Relaxed point defects in Be2GeSiN4 (I-4)

Each is one defect in a periodic cell, named by the atoms that it adds and removes. Nearby atoms may have rearranged, and its site needn't be the most stable one. Unless it was free, the lattice is the bulk crystal's, which may come from another functional.

Li in place of one Be atom (Be23Ge12LiN48Si12, charge +1, atomic moments summing to 1.5 μB), loosely relaxed in r2SCAN:
96
Lattice="-6.1724 -6.1724 -4.1331 6.1724 -6.1724 -4.1331 4.115 -4.115 8.2662" pbc="T T T"
Be -0.011 -10.275 -6.171
N 1.086 -11.28 -5.199
N -1.089 -9.271 -5.19
N 3.028 -9.298 -5.217
Be 2.059 -14.396 -4.132
Be 2.053 -10.283 -4.122
Ge 0.004 -8.218 -4.125
Ge 4.103 -8.235 -4.123
N -1.061 -11.256 -3.056
N 3.056 -11.256 -3.057
N 1.064 -9.31 -3.056
N 5.176 -9.315 -3.06
N -1.061 -7.134 -3.055
N 3.061 -7.136 -3.057
N -3.062 -5.208 -3.066
N 1.066 -5.202 -3.065
N 5.122 -5.121 -2.949
Be 2.055 -12.348 -2.071
Si 0.005 -10.288 -2.071
Si 4.113 -10.286 -2.067
Be -2.048 -8.221 -2.064
Be 2.059 -8.227 -2.065
Si 0.006 -6.165 -2.072
Be -2.053 -4.114 -2.079
Be 2.058 -4.117 -2.069
Be 6.148 -8.239 -2.042
Si -4.091 -6.154 -2.03
Si 4.099 -6.163 -2.039
N 3.152 -13.351 -1.077
N 0.978 -11.351 -1.085
N 5.084 -11.35 -1.082
N -0.968 -9.229 -1.08
N 3.149 -9.225 -1.079
N -3.125 -7.234 -1.063
N 0.973 -7.228 -1.081
N 5.082 -7.231 -1.066
N -0.967 -5.099 -1.086
N 3.121 -5.107 -1.054
N 0.964 -3.114 -1.081
Ge 2.057 -14.4 0.006
Be 4.113 -12.348 -0.004
Ge -2.055 -10.288 -0.01
Ge 2.068 -10.296 -0.014
Ge 6.159 -10.29 -0.002
Be 0.003 -8.227 -0.013
Be 4.113 -8.231 0.003
Ge 2.046 -6.174 0.011
Ge 6.17 -6.172 0.008
Ge -2.048 -6.149 -0.003
Be -0.003 -4.11 -0.003
Be 4.114 -4.116 0.004
Ge 2.076 -2.076 -0.023
N 0.99 -13.307 1.075
N 5.108 -13.32 1.073
N 3.122 -11.378 1.071
N 7.223 -11.388 1.056
N -3.117 -9.2 1.063
N 1.01 -9.2 1.05
N 5.114 -9.203 1.076
N 3.118 -7.257 1.075
N 7.237 -7.26 1.071
N -0.985 -7.242 1.055
N 0.99 -5.078 1.077
N 3.126 -3.144 1.085
N 1.079 -1.084 1.199
Be 0.016 -10.302 2.03
Be 8.218 -10.27 2.043
Si -2.064 -8.207 2.03
Si 2.061 -12.345 2.063
Si 6.167 -12.345 2.067
Be 4.116 -10.293 2.06
Si 2.062 -8.236 2.055
Si 6.18 -8.232 2.062
Be -0.004 -6.167 2.065
Be 4.117 -6.175 2.063
Si 2.057 -4.12 2.068
N -0.978 -9.227 2.926
N 3.025 -9.3 3.045
N 1.083 -7.168 3.04
N 5.205 -7.174 3.046
N 1.084 -11.281 3.052
N 5.205 -11.284 3.056
N 7.155 -9.291 3.053
N 3.031 -5.179 3.054
N 1.092 -3.061 3.067
Be 2.06 -10.288 4.128
Be 6.179 -10.286 4.129
Li 10.264 -10.279 4.135
Ge 0.007 -8.219 4.142
Ge 4.125 -8.248 4.109
Be 2.06 -6.175 4.126
Be 6.176 -6.177 4.121
N 3.05 -7.171 5.173
N 5.176 -5.207 5.191
Si 4.12 -6.203 6.15
N 3.05 -5.191 7.059

Li in place of one Be atom (Be23Ge12LiN48Si12, charge +3), loosely relaxed in r2SCAN:
96
Lattice="-6.1724 -6.1724 -4.1331 6.1724 -6.1724 -4.1331 4.115 -4.115 8.2662" pbc="T T T"
Be -0.025 -10.291 -6.183
N 1.069 -11.272 -5.222
N -1.071 -9.299 -5.186
N 3.016 -9.298 -5.186
Be 2.04 -10.258 -4.119
Ge 0.008 -8.229 -4.117
Ge 4.084 -8.219 -4.12
Be -1.958 -6.169 -4.121
Be 2.04 -6.18 -4.126
N -4.79 -6.579 -3.618
N -1.072 -11.26 -3.064
N 3.033 -11.279 -3.062
N 1.063 -5.2 -3.054
N 1.057 -9.32 -3.047
N 5.145 -9.316 -3.036
N -1.045 -7.145 -3.037
N 3.036 -7.138 -3.042
N -2.867 -5.101 -2.971
N 5.082 -5.116 -2.938
Be 1.972 -12.29 -2.101
Si -0.012 -10.285 -2.072
Si 4.075 -10.309 -2.057
Be -2.054 -8.216 -2.082
Be 2.045 -8.234 -2.051
Si 0.023 -6.176 -2.057
Be 2.044 -4.137 -2.065
Si 4.065 -6.16 -2.041
Si -3.993 -5.989 -2.026
Be -1.969 -4.05 -2.028
Be 5.902 -8.445 -1.847
N 0.958 -11.352 -1.079
N 5.068 -11.365 -1.086
N -0.99 -9.226 -1.084
N 3.128 -9.237 -1.065
N -3.18 -7.206 -1.118
N 0.961 -7.246 -1.053
N 5.082 -7.231 -1.085
N -0.922 -5.089 -1.053
N 0.943 -3.113 -1.074
N 3.149 -13.396 -1.023
N 3.103 -5.111 -1.033
Be 8.138 -8.191 -0.07
Ge -2.056 -6.111 -0.052
Ge 2.136 -2.136 -0.122
Be 4.139 -12.353 -0.004
Ge 2.05 -10.304 0.001
Ge 6.134 -10.319 0.019
Be -0.006 -8.26 -0.023
Be 4.079 -8.243 0.03
Ge 2.032 -6.183 0.027
Ge 6.16 -6.167 -0.007
Be 0.005 -4.112 0.037
Be 4.114 -4.134 -0.005
N 3.15 -11.391 1.041
N 0.979 -13.296 1.089
N 5.11 -13.336 1.086
N 7.204 -11.397 1.057
N 0.96 -9.24 1.104
N 5.102 -9.202 1.072
N -1.033 -7.267 1.054
N 3.099 -7.272 1.084
N 7.229 -7.253 1.065
N 0.973 -5.091 1.099
N 3.076 -3.108 1.098
Si -2.333 -8 1.819
Si 2.138 -12.384 2.027
Be 0.091 -10.43 2.017
Si 6.166 -12.344 2.098
Be 4.118 -10.294 2.064
Be 8.163 -10.341 2.056
Si 2.057 -8.26 2.06
Si 6.156 -8.231 2.063
Be -0.018 -6.158 2.078
Be 4.104 -6.181 2.063
Si 2.022 -4.112 2.069
N 1.216 -11.328 3.042
N 3.04 -9.302 3.046
N 7.13 -9.299 3.046
N 1.057 -7.19 3.023
N 1.025 -3.034 3.041
N 5.19 -11.286 3.062
N 5.2 -7.166 3.05
N 3.008 -5.159 3.056
N -0.587 -9.878 3.631
Li 9.919 -10.047 3.887
Ge 4.127 -8.24 4.118
Be 2.069 -6.16 4.127
Be 6.162 -6.178 4.124
Ge 4.13 -4.131 4.114
Ge 8.15 -8.249 4.171
Ge 0.142 -8.154 4.256
N 3.071 -7.144 5.168
N 5.17 -5.196 5.225
N 3.027 -3.065 5.195
Si 4.079 -6.178 6.181
N 3.026 -5.199 7.088

Li in place of one Be atom (Be23Ge12LiN48Si12, charge +2, atomic moments summing to 2.3 μB), loosely relaxed in r2SCAN:
96
Lattice="-6.1724 -6.1724 -4.1331 6.1724 -6.1724 -4.1331 4.115 -4.115 8.2662" pbc="T T T"
Be 0.029 -10.271 -6.172
N 1.089 -11.284 -5.204
N -1.096 -9.282 -5.199
N 3.025 -9.304 -5.219
Be 2.053 -10.288 -4.121
Ge 4.092 -8.257 -4.113
Ge 0.008 -8.223 -4.125
N -1.06 -11.26 -3.058
N 3.057 -11.258 -3.058
N 1.065 -9.314 -3.059
N 5.178 -9.319 -3.056
N -1.061 -7.14 -3.06
N 3.057 -7.139 -3.063
N -3.056 -5.21 -3.066
N 1.066 -5.202 -3.065
N 5.079 -5.078 -2.926
Be 2.05 -12.342 -2.077
Si 0.004 -10.288 -2.072
Si 4.111 -10.29 -2.065
Be -2.045 -8.222 -2.065
Be 2.054 -8.236 -2.063
Si 0.005 -6.169 -2.074
Be -2.051 -4.117 -2.077
Be 2.049 -4.121 -2.069
Be 6.15 -8.244 -2.044
Si -4.083 -6.159 -2.032
Si 4.073 -6.195 -2.02
N 3.152 -13.343 -1.078
N 0.975 -11.352 -1.084
N 5.088 -11.351 -1.082
N -0.965 -9.229 -1.078
N 3.147 -9.226 -1.077
N -3.12 -7.237 -1.064
N 0.976 -7.229 -1.083
N 5.087 -7.235 -1.07
N -0.965 -5.102 -1.087
N 3.123 -5.1 -1.061
N 0.965 -3.113 -1.075
Be 4.115 -12.343 -0.005
Ge -2.052 -10.285 -0.01
Ge 2.062 -10.297 -0.012
Ge 6.162 -10.287 -0.005
Be -4.111 -8.22 -0.001
Be 0.001 -8.225 -0.012
Be 4.109 -8.239 0.005
Ge 2.046 -6.18 0.012
Ge 6.172 -6.174 0.008
Ge -2.047 -6.147 -0.006
Be 0 -4.115 -0.001
Be 4.117 -4.123 0.008
Ge 2.081 -2.081 -0.015
N 0.982 -13.31 1.08
N 5.109 -13.318 1.071
N 3.119 -11.377 1.07
N 7.229 -11.389 1.058
N -3.114 -9.201 1.067
N 1.006 -9.192 1.057
N 5.113 -9.206 1.073
N 3.12 -7.258 1.071
N 7.238 -7.26 1.069
N -0.98 -7.239 1.054
N 0.998 -5.075 1.073
N 3.135 -3.148 1.084
N 1.077 -1.079 1.192
Be 0.011 -10.313 2.042
Be 8.218 -10.258 2.044
Si -2.067 -8.194 2.023
Si 2.06 -12.34 2.058
Si 6.169 -12.345 2.067
Be 4.115 -10.293 2.06
Si 2.069 -8.233 2.062
Si 6.17 -8.227 2.054
Be 0.001 -6.161 2.065
Be 4.12 -6.173 2.065
Si 2.065 -4.121 2.068
N -0.973 -9.207 2.933
N 3.027 -9.301 3.047
N 7.145 -9.294 3.048
N 1.089 -7.158 3.039
N 5.203 -7.174 3.049
N 1.085 -11.284 3.054
N 5.204 -11.287 3.053
N 3.037 -5.18 3.056
N 1.098 -3.062 3.066
Be 2.063 -10.289 4.128
Be 6.169 -10.286 4.127
Li 10.281 -10.284 4.131
Ge 0.027 -8.206 4.148
Ge 4.124 -8.247 4.111
Ge 8.198 -8.199 4.102
Be 2.068 -6.171 4.129
Be 6.168 -6.171 4.114
N 3.047 -7.167 5.181
N 5.177 -5.206 5.2
Si 4.125 -6.208 6.154
N 3.028 -5.197 7.065

Li in place of one Be atom (Be45Ge23LiN92Si23, charge -1), relaxed in r2SCAN:
184
Lattice="4.115 -8.2299 -8.2662 10.2874 6.1724 4.1331 6.1724 -10.2874 4.1331" pbc="T T T"
N 5.117 -9.205 -7.182
Si 6.184 -8.241 -6.181
Li 4.114 -6.173 -6.198
Be 8.222 -6.176 -6.199
N 9.32 -11.289 -5.211
N 7.172 -9.323 -5.213
N 9.313 -7.176 -5.207
N 7.147 -5.17 -5.215
N 11.252 -5.179 -5.212
N 5.304 -7.246 -5.12
N 2.925 -5.1 -5.12
Be 10.304 -14.396 -4.137
Ge 8.232 -12.346 -4.131
Be 6.175 -10.29 -4.13
Be 10.287 -10.292 -4.131
Ge 8.227 -8.24 -4.132
Ge 12.339 -8.231 -4.13
Be 6.179 -6.19 -4.128
Be 10.281 -6.175 -4.133
Ge 4.101 -4.115 -4.139
Ge 8.228 -4.119 -4.133
Ge 12.334 -4.114 -4.133
Be 14.385 -2.065 -4.135
N 11.36 -15.271 -3.145
N 9.284 -13.429 -3.052
N 13.436 -13.403 -3.055
N 7.17 -11.26 -3.054
N 11.287 -11.262 -3.058
N 9.291 -9.321 -3.051
N 13.401 -9.317 -3.056
N 11.281 -7.145 -3.054
N 15.398 -7.144 -3.056
N 5.174 -5.197 -3.057
N 9.285 -5.208 -3.055
N 13.399 -5.201 -3.058
N 11.251 -3.058 -3.052
N 7.171 -3.03 -3.057
N 13.328 -1.19 -3.144
N 5.172 -9.329 -3.046
N 7.185 -7.155 -3.039
N 3.055 -3.017 -3.045
Si 12.357 -14.391 -2.085
Be 10.29 -12.354 -2.065
Be 14.409 -12.337 -2.07
Si 8.229 -10.292 -2.062
Si 12.344 -10.292 -2.065
Si 16.457 -10.285 -2.068
Be 6.171 -8.237 -2.064
Be 10.286 -8.234 -2.063
Be 14.4 -8.229 -2.067
Si 4.114 -6.174 -2.077
Si 8.232 -6.178 -2.059
Si 12.342 -6.17 -2.067
Si 16.459 -6.171 -2.067
Be 6.168 -4.117 -2.071
Be 10.277 -4.124 -2.068
Be 14.398 -4.109 -2.067
Si 4.111 -2.053 -2.064
Si 8.231 -2.059 -2.069
Si 12.332 -2.07 -2.085
Si 8.217 -14.391 -2.048
N 11.378 -13.342 -1.076
N 15.486 -13.345 -1.078
N 9.203 -11.35 -1.074
N 13.32 -11.345 -1.075
N 17.417 -11.345 -1.087
N 7.259 -9.233 -1.07
N 11.374 -9.231 -1.075
N 15.485 -9.223 -1.079
N 5.084 -7.232 -1.077
N 9.206 -7.236 -1.069
N 13.314 -7.231 -1.079
N 17.43 -7.23 -1.076
N 3.145 -5.114 -1.08
N 7.258 -5.115 -1.075
N 11.369 -5.116 -1.075
N 15.486 -5.113 -1.078
N 5.086 -3.115 -1.078
N 9.197 -3.118 -1.075
N 13.31 -3.12 -1.076
N 3.144 -0.994 -1.069
N 7.26 -0.996 -1.08
N 11.368 -1.003 -1.083
Be 8.224 -12.344 0.005
Be 12.342 -12.348 -0.001
Be 16.457 -12.35 -0.003
Ge 6.168 -10.29 0.005
Ge 10.287 -10.292 0.001
Ge 14.405 -10.287 0.001
Ge 18.516 -10.301 0.007
Be 8.229 -8.233 0.005
Be 12.346 -8.231 -0.002
Be 16.461 -8.23 0.002
Ge 6.173 -6.176 0
Ge 10.288 -6.174 0.004
Ge 14.399 -6.169 -0.001
Be 4.114 -4.116 -0.003
Be 8.228 -4.114 -0.002
Be 12.345 -4.112 -0.003
Ge 2.054 -2.056 0.002
Ge 6.173 -2.055 -0.006
Ge 10.286 -2.054 -0.003
Ge 14.414 -2.058 -0.007
Be 4.112 0.003 0.004
Be 8.23 0 -0.002
Be 12.337 0.016 0.004
N 7.228 -11.373 1.082
N 11.349 -11.372 1.079
N 15.462 -11.373 1.076
N 9.23 -9.204 1.077
N 13.343 -9.2 1.076
N 17.454 -9.196 1.076
N 7.23 -7.262 1.079
N 11.353 -7.262 1.073
N 15.456 -7.254 1.075
N 5.113 -5.086 1.072
N 9.229 -5.083 1.074
N 13.338 -5.088 1.077
N 3.118 -3.147 1.073
N 7.232 -3.139 1.071
N 11.345 -3.141 1.073
N 5.115 -0.974 1.075
N 9.224 -0.971 1.077
N 13.342 -0.977 1.076
N 3.119 0.967 1.077
N 7.23 0.969 1.076
N 11.328 0.977 1.092
Be 8.227 -10.285 2.074
Be 12.346 -10.287 2.065
Be 16.466 -10.285 2.065
Si 6.17 -8.23 2.077
Si 10.29 -8.231 2.065
Si 14.403 -8.23 2.066
Be 4.116 -6.174 2.07
Be 8.234 -6.174 2.066
Be 12.345 -6.173 2.066
Be 16.45 -6.164 2.071
Si 6.174 -4.113 2.06
Si 10.287 -4.112 2.064
Si 14.4 -4.117 2.07
Be 4.122 -2.067 2.068
Be 8.229 -2.057 2.064
Be 12.345 -2.054 2.062
Si 6.169 -0.001 2.067
Si 10.279 0.002 2.071
Be 8.224 2.057 2.068
Be 12.343 2.061 2.067
N 9.328 -7.172 3.046
N 7.152 -5.16 3.038
N 7.147 -9.289 3.059
N 11.262 -9.292 3.055
N 15.373 -9.289 3.056
N 5.194 -7.17 3.057
N 13.429 -7.173 3.057
N 17.516 -7.139 3.054
N 11.261 -5.171 3.051
N 15.364 -5.175 3.064
N 9.315 -3.051 3.052
N 13.427 -3.054 3.057
N 7.141 -1.061 3.057
N 11.255 -1.057 3.057
N 9.306 1.059 3.062
N 11.255 3.054 3.059
Ge 8.229 -8.217 4.14
Ge 12.342 -8.231 4.134
Ge 16.461 -8.225 4.131
Be 10.289 -6.169 4.129
Be 14.399 -6.175 4.136
Ge 8.236 -4.119 4.132
Ge 12.341 -4.113 4.133
Be 10.285 -2.056 4.13
Be 14.401 -2.057 4.134
Ge 12.343 0.003 4.13
Be 10.283 2.059 4.135
N 11.282 -7.147 5.207
N 15.393 -7.149 5.21
N 13.397 -5.203 5.207
N 11.283 -3.02 5.203
N 15.398 -3.027 5.212
N 13.402 -1.082 5.207
Si 12.339 -6.174 6.198
Si 16.455 -6.179 6.198
Be 14.395 -4.115 6.201
N 15.478 -5.129 7.176

Sb in place of one Si atom (Be24Ge12N48SbSi11, charge -1), loosely relaxed in r2SCAN:
96
Lattice="-6.1724 -6.1724 -4.1331 6.1724 -6.1724 -4.1331 4.115 -4.115 8.2662" pbc="T T T"
Be -0.001 -10.271 -6.202
N 3.078 -9.275 -5.264
N 1.079 -11.267 -5.226
N -1.088 -9.278 -5.22
Be 2.1 -10.256 -4.22
Ge 0.003 -8.168 -4.217
Ge 0.009 -12.337 -4.134
Be -2.052 -10.282 -4.132
Ge 4.127 -8.227 -4.141
N 1.226 -9.158 -3.307
N 3.049 -11.255 -3.057
N 5.184 -9.322 -3.073
N -1.064 -7.152 -3.068
N -5.179 -7.144 -3.065
N 3.088 -7.112 -3.076
N -3.059 -5.201 -3.064
N 1.055 -5.217 -3.053
N 5.187 -5.187 -3.058
Si 4.126 -10.287 -2.066
Be -2.138 -8.202 -2.059
Be 2.108 -8.204 -2.103
Be 6.173 -8.229 -2.073
Si -4.133 -6.156 -2.076
Si -0.005 -6.189 -2.068
Si 4.136 -6.159 -2.069
Be -2.046 -4.113 -2.085
Be 2.114 -12.467 -2.048
Be 2.059 -4.146 -2.038
Sb 0.211 -10.174 -1.876
N 3.214 -13.384 -1.05
N 5.097 -11.347 -1.075
N 3.204 -9.217 -1.085
N -3.184 -7.197 -1.075
N 0.967 -7.243 -1.081
N 5.103 -7.225 -1.086
N -0.977 -5.127 -1.081
N 3.145 -5.132 -1.064
N 0.959 -3.126 -1.079
N -1.226 -9.059 -0.952
N 1.119 -11.81 -0.942
Ge 1.984 -10.278 -0.072
Ge 2.057 -14.376 0.009
Be 4.112 -12.331 0.008
Ge 6.171 -10.275 -0.006
Be -0.032 -8.217 0.045
Be 4.127 -8.233 -0.007
Be 8.219 -8.23 -0.008
Ge -2.069 -6.175 0.005
Ge 2.057 -6.194 0.001
Be -0.004 -4.125 -0.009
Ge 2.046 -2.062 -0.01
N 7.234 -7.286 1.044
N 5.123 -13.304 1.078
N 3.102 -11.352 1.073
N 7.247 -11.354 1.063
N 0.973 -9.204 1.135
N 5.118 -9.187 1.065
N 3.109 -7.276 1.08
N -1.004 -7.237 1.104
N 0.995 -5.096 1.069
N 5.082 -5.108 1.055
N 3.101 -3.144 1.064
Si 6.189 -12.323 2.047
Be 4.105 -10.274 2.027
Si 2.051 -12.336 2.056
Be 0.007 -10.292 2.075
Be 8.22 -10.269 2.09
Si -2.037 -8.252 2.082
Si 2.049 -8.245 2.076
Si 6.173 -8.222 2.065
Be -0.004 -6.169 2.077
Be 4.111 -6.185 2.07
Si 2.054 -4.124 2.055
N 5.215 -11.225 2.996
N 1.091 -3.06 3.043
N 1.076 -11.292 3.06
N -1.07 -9.312 3.063
N 3.021 -9.304 3.062
N 7.145 -9.269 3.068
N 1.086 -7.165 3.064
N 5.169 -7.2 3.059
N 3.015 -5.187 3.053
Be -2.057 -10.284 4.131
Be 2.045 -10.293 4.126
Be 6.182 -10.27 4.121
Ge 4.105 -8.254 4.132
Ge -0.002 -8.226 4.13
Be 2.054 -6.177 4.125
Be 6.179 -6.298 4.181
Ge 4.036 -4.118 4.174
N 3.059 -7.151 5.2
N 5.169 -5.207 5.196
N 7.156 -7.209 5.291
N 3.018 -3.025 5.261
Si 4.114 -6.178 6.191
N 3.151 -5.11 7.184

Sb in place of one Si atom (Be46Ge23N92SbSi22, charge +1), relaxed in r2SCAN:
184
Lattice="4.115 -8.2299 -8.2662 10.2874 6.1724 4.1331 6.1724 -10.2874 4.1331" pbc="T T T"
N 5.11 -9.203 -7.185
Si 6.182 -8.235 -6.207
Be 4.114 -6.172 -6.209
Be 8.245 -6.174 -6.212
N 9.317 -11.281 -5.207
N 7.145 -9.288 -5.203
N 5.201 -7.174 -5.215
N 9.319 -7.171 -5.212
N 3.028 -5.169 -5.215
N 7.166 -5.168 -5.237
N 11.256 -5.178 -5.214
Be 6.222 -6.17 -4.195
Ge 4.105 -4.045 -4.201
Be 10.29 -14.402 -4.133
Ge 8.231 -12.343 -4.134
Be 6.178 -10.29 -4.13
Be 10.293 -10.282 -4.136
Ge 8.238 -8.231 -4.135
Ge 12.344 -8.228 -4.134
Be 10.287 -6.176 -4.136
Ge 8.24 -4.111 -4.142
Ge 12.336 -4.121 -4.135
Be 14.399 -2.061 -4.127
N 5.298 -5.078 -3.184
N 11.289 -15.375 -3.058
N 9.29 -13.428 -3.06
N 13.414 -13.425 -3.068
N 7.172 -11.258 -3.057
N 11.287 -11.248 -3.064
N 5.173 -9.309 -3.051
N 9.292 -9.318 -3.057
N 13.405 -9.31 -3.057
N 7.164 -7.145 -3.06
N 11.281 -7.147 -3.058
N 9.284 -5.204 -3.06
N 13.393 -5.207 -3.059
N 3.057 -3.033 -3.053
N 7.189 -3.011 -3.068
N 11.271 -3.035 -3.066
N 13.399 -1.087 -3.055
N 15.366 -7.127 -3.022
Si 8.221 -14.395 -2.077
Si 12.358 -14.397 -2.086
Be 10.294 -12.328 -2.088
Be 14.403 -12.342 -2.069
Si 8.243 -10.3 -2.067
Si 12.345 -10.281 -2.068
Si 16.452 -10.293 -2.056
Be 6.232 -8.275 -2.062
Be 10.288 -8.233 -2.066
Sb 4.115 -6.173 -2.068
Si 8.233 -6.177 -2.069
Si 12.335 -6.177 -2.065
Be 6.22 -4.056 -2.071
Be 10.28 -4.119 -2.069
Be 14.393 -4.133 -2.083
Si 4.122 -2.056 -2.063
Si 12.329 -2.065 -2.084
Si 8.241 -2.046 -2.07
Be 14.382 -8.225 -2.046
Si 16.45 -6.161 -2.048
N 11.392 -13.311 -1.114
N 15.491 -13.34 -1.084
N 9.212 -11.355 -1.076
N 13.32 -11.34 -1.082
N 17.43 -11.347 -1.074
N 7.279 -9.248 -1.068
N 11.373 -9.228 -1.075
N 15.485 -9.223 -1.075
N 9.196 -7.237 -1.075
N 13.305 -7.23 -1.067
N 17.43 -7.228 -1.077
N 7.254 -5.114 -1.08
N 11.361 -5.118 -1.078
N 15.48 -5.104 -1.066
N 13.296 -3.151 -1.11
N 5.09 -3.124 -1.071
N 9.196 -3.119 -1.079
N 3.147 -1.005 -1.075
N 7.262 -0.997 -1.077
N 11.351 -1.004 -1.102
N 3.021 -4.99 -0.95
N 5.211 -7.354 -0.949
Ge 14.411 -2.126 -0.067
Be 12.294 0 -0.061
Be 8.225 -12.34 -0.002
Be 12.358 -12.331 -0.009
Be 16.454 -12.345 -0.005
Ge 6.176 -10.295 0.006
Ge 10.293 -10.29 0.002
Ge 14.399 -10.282 -0.001
Ge 18.515 -10.286 0
Be 8.246 -8.245 0.009
Be 12.34 -8.229 0.005
Be 16.456 -8.225 -0.001
Ge 10.282 -6.179 0.002
Ge 14.394 -6.171 0.005
Be 8.234 -4.11 0.002
Be 12.328 -4.13 -0.006
Ge 2.054 -2.052 0.005
Ge 6.179 -2.052 0.003
Ge 10.279 -2.062 -0.006
Be 4.122 -0.003 0
Be 8.231 0.003 0
Ge 6.243 -6.164 0.07
Be 4.115 -4.065 0.063
N 13.22 -1.094 0.95
N 7.233 -11.378 1.08
N 11.352 -11.379 1.076
N 15.464 -11.365 1.069
N 9.234 -9.211 1.082
N 13.341 -9.2 1.078
N 17.454 -9.198 1.072
N 7.266 -7.278 1.114
N 11.344 -7.259 1.079
N 15.46 -7.254 1.075
N 5.118 -5.085 1.084
N 9.218 -5.096 1.078
N 13.338 -5.08 1.079
N 11.326 -3.163 1.068
N 3.109 -3.124 1.103
N 7.235 -3.143 1.077
N 5.115 -0.972 1.078
N 9.231 -0.971 1.075
N 3.124 0.967 1.076
N 7.235 0.972 1.075
N 11.352 0.975 1.07
Be 8.234 -10.293 2.07
Be 12.348 -10.287 2.068
Be 16.45 -10.283 2.055
Si 6.18 -8.244 2.087
Si 10.292 -8.235 2.07
Si 14.4 -8.226 2.065
Be 4.116 -6.172 2.076
Be 8.247 -6.179 2.091
Be 12.341 -6.173 2.068
Be 16.458 -6.169 2.063
Si 6.18 -4.106 2.079
Si 10.275 -4.126 2.068
Si 14.397 -4.116 2.071
Be 8.233 -2.055 2.068
Be 12.297 -2.116 2.064
Be 4.118 -2.048 2.076
Si 6.178 0.001 2.065
Si 10.284 0.005 2.061
Be 8.228 2.058 2.064
Be 12.286 2.104 2.07
N 7.15 -9.301 3.069
N 11.263 -9.295 3.057
N 15.372 -9.288 3.054
N 5.203 -7.172 3.058
N 9.325 -7.175 3.066
N 13.43 -7.167 3.055
N 17.545 -7.166 3.055
N 7.147 -5.173 3.061
N 11.259 -5.174 3.056
N 15.373 -5.17 3.056
N 9.317 -3.053 3.055
N 13.429 -3.048 3.063
N 7.148 -1.058 3.055
N 11.262 -1.058 3.052
N 9.318 1.06 3.055
N 11.239 3.072 3.065
Ge 8.236 -8.235 4.137
Ge 12.35 -8.231 4.129
Ge 16.453 -8.224 4.127
Be 10.295 -6.175 4.132
Be 14.399 -6.171 4.131
Ge 8.232 -4.108 4.133
Ge 12.341 -4.119 4.138
Be 10.28 -2.061 4.136
Be 10.269 2.066 4.138
Be 14.403 -2.106 4.196
Ge 12.276 -0.01 4.2
N 11.291 -7.146 5.203
N 15.398 -7.141 5.208
N 13.406 -5.201 5.209
N 11.283 -3.026 5.208
N 15.408 -3.05 5.236
N 13.4 -1.086 5.216
Si 12.345 -6.175 6.195
Si 16.446 -6.162 6.202
Be 14.399 -4.123 6.212
N 15.479 -5.111 7.198

Rh in place of one Ge atom (Be24Ge11N48RhSi12, charge -1, atomic moments summing to 1.6 μB), loosely relaxed in r2SCAN:
96
Lattice="-6.1724 -6.1724 -4.1331 6.1724 -6.1724 -4.1331 4.115 -4.115 8.2662" pbc="T T T"
Be 0.02 -10.311 -6.206
N 1.198 -11.22 -5.318
N -1.085 -9.308 -5.211
N 3.045 -9.278 -5.222
Be 2.061 -10.306 -4.153
Be 2.068 -14.379 -4.114
Rh -0.001 -12.342 -4.127
Ge 0.002 -8.252 -4.137
Ge 4.111 -8.224 -4.132
Be -6.169 -6.172 -4.129
N 3.065 -11.259 -3.057
N 1.049 -9.343 -3.061
N 5.174 -9.326 -3.075
N -1.051 -7.154 -3.066
N -5.167 -7.141 -3.068
N 3.014 -7.146 -3.091
N -3.012 -5.211 -3.095
N 1.052 -5.203 -3.062
N 5.169 -5.207 -3.066
N 1.186 -13.462 -2.947
Si -0.024 -10.309 -2.062
Si 4.117 -10.284 -2.073
Be -2.052 -8.231 -2.064
Be 2.046 -8.242 -2.077
Be 6.155 -8.206 -2.071
Si -4.087 -6.172 -2.087
Si 0.001 -6.181 -2.072
Si 4.089 -6.179 -2.089
Be -2.052 -4.119 -2.076
Be 2.055 -4.118 -2.072
Be 2.077 -12.342 -2.049
N 4.977 -7.301 -1.184
N 3.178 -13.342 -1.05
N 0.968 -11.352 -1.066
N 5.095 -11.332 -1.075
N -0.969 -9.215 -1.058
N 3.128 -9.244 -1.083
N -3.126 -7.237 -1.082
N 0.971 -7.234 -1.076
N -0.968 -5.119 -1.083
N 3.128 -5.108 -1.088
N 0.971 -3.119 -1.083
Ge 2.064 -14.404 -0.007
Be 4.131 -12.339 0.003
Ge -2.056 -10.286 0.002
Ge 2.052 -10.294 0
Ge 6.178 -10.266 0.004
Be 0.001 -8.228 0.004
Be 4.112 -8.214 -0.02
Ge -2.059 -6.171 0
Ge 2.061 -6.17 -0.002
Be -0.001 -4.117 -0.007
Be 4.106 -4.136 0.015
Ge 2.055 -2.058 -0.005
N 1.001 -13.321 1.072
N 5.126 -13.305 1.063
N 3.122 -11.374 1.077
N 7.232 -11.362 1.079
N -3.1 -9.206 1.09
N 0.997 -9.205 1.08
N 5.121 -9.179 1.075
N -0.994 -7.253 1.081
N 3.107 -7.26 1.076
N 0.999 -5.082 1.076
N 3.105 -3.132 1.081
N 4.981 -5.052 1.188
Si 2.066 -12.359 2.062
Si 6.177 -12.343 2.062
Be 0.005 -10.292 2.067
Be 4.124 -10.28 2.058
Be 8.233 -10.283 2.072
Si -2.046 -8.228 2.077
Si 2.056 -8.229 2.063
Si 6.194 -8.208 2.071
Be 0.003 -6.165 2.07
Be 4.092 -6.172 2.085
Si 2.049 -4.103 2.074
N 1.094 -11.296 3.048
N 5.19 -11.294 3.047
N 3.037 -9.289 3.045
N -1.073 -9.294 3.06
N 7.143 -9.301 3.069
N 1.088 -7.169 3.056
N 5.198 -7.168 3.066
N 2.996 -5.163 3.086
N 1.084 -3.033 3.062
Be 2.075 -10.295 4.114
Be 6.158 -10.292 4.119
Ge 0.012 -8.233 4.138
Ge 4.115 -8.229 4.129
Be 2.048 -6.166 4.141
Be 6.173 -6.176 4.133
N 3.057 -7.141 5.206
N 5.177 -5.204 5.21
Si 4.115 -6.171 6.198
N 3.149 -5.113 7.192
